Relaxed point defects in Cs2Zn3S4 (Ibam)

Each is one defect in a periodic cell, named by the atoms that it adds and removes. Nearby atoms may have rearranged, and its site needn't be the most stable one. Unless it was free, the lattice is the bulk crystal's, which may come from another functional.

One Zn vacancy (Cs16S32Zn23), relaxed in r2SCAN:
71
Lattice="11.664 0 0 -5.832 11.3417 0 -11.664 0 14.0113" pbc="T T T"
Cs 4.319 4.276 0.008
Cs -1.388 9.967 0.021
S 4.563 7.16 2.109
S 1.604 9.737 2.119
S 4.15 1.493 2.19
S 7.212 4.163 2.194
S -1.325 7.118 2.177
S -4.188 9.825 2.221
S -0.778 2.379 2.376
S 0.772 3.823 2.387
Zn 5.805 2.612 3.386
Zn 5.84 5.648 3.45
Zn 2.933 8.095 3.433
Zn -5.835 8.765 3.45
Zn -2.645 3.36 3.545
Zn -2.922 8.189 3.506
Zn -0.007 8.639 3.469
Zn 2.682 2.866 3.61
Zn -2.893 11.293 3.609
Zn -0.244 5.604 3.67
Zn 2.538 11.052 3.704
S -4.072 1.599 4.573
S 4.444 4.143 4.642
S 1.324 7.075 4.716
S -7.525 9.782 4.737
S -4.618 7.197 4.772
S -1.55 9.729 4.789
S 1.794 1.336 5.037
S -1.577 4.537 5.146
Cs -1.277 1.45 6.758
Cs 1.504 4.249 6.941
Cs 4.542 1.374 6.999
Cs -4.361 4.325 7.008
Cs -7.4 7.002 7.001
Cs -4.45 9.965 7.029
Cs -10.298 9.93 7.081
Cs -1.567 7.123 7.162
S -4.174 1.51 9.199
S 1.643 1.519 9.242
S -1.269 4.148 9.244
S -7.119 4.166 9.224
S -10.356 7.188 9.235
S -4.545 7.189 9.237
S -7.453 9.832 9.207
S -1.608 9.867 9.253
Zn -8.737 0.023 10.531
Zn -2.892 0.004 10.503
Zn 0.002 2.548 10.517
Zn -5.821 2.552 10.483
Zn -8.742 3.117 10.513
Zn -2.912 3.099 10.497
Zn -11.643 5.666 10.509
Zn -5.835 5.673 10.521
Zn -8.727 8.24 10.519
Zn -2.913 8.258 10.518
Zn -11.641 8.802 10.532
Zn -5.829 8.789 10.507
S -7.428 1.523 11.813
S -1.628 1.503 11.827
S -4.549 4.146 11.796
S -10.36 4.162 11.823
S -12.932 7.209 11.789
S -7.109 7.191 11.823
S -10.006 9.837 11.824
S -4.202 9.837 11.809
Cs -13.272 4.395 13.81
Cs -10.228 1.345 13.952
Cs -4.463 1.381 14.009
Cs -10.142 6.985 13.978
Cs -4.279 7.055 14.002
Cs -7.151 9.985 13.997
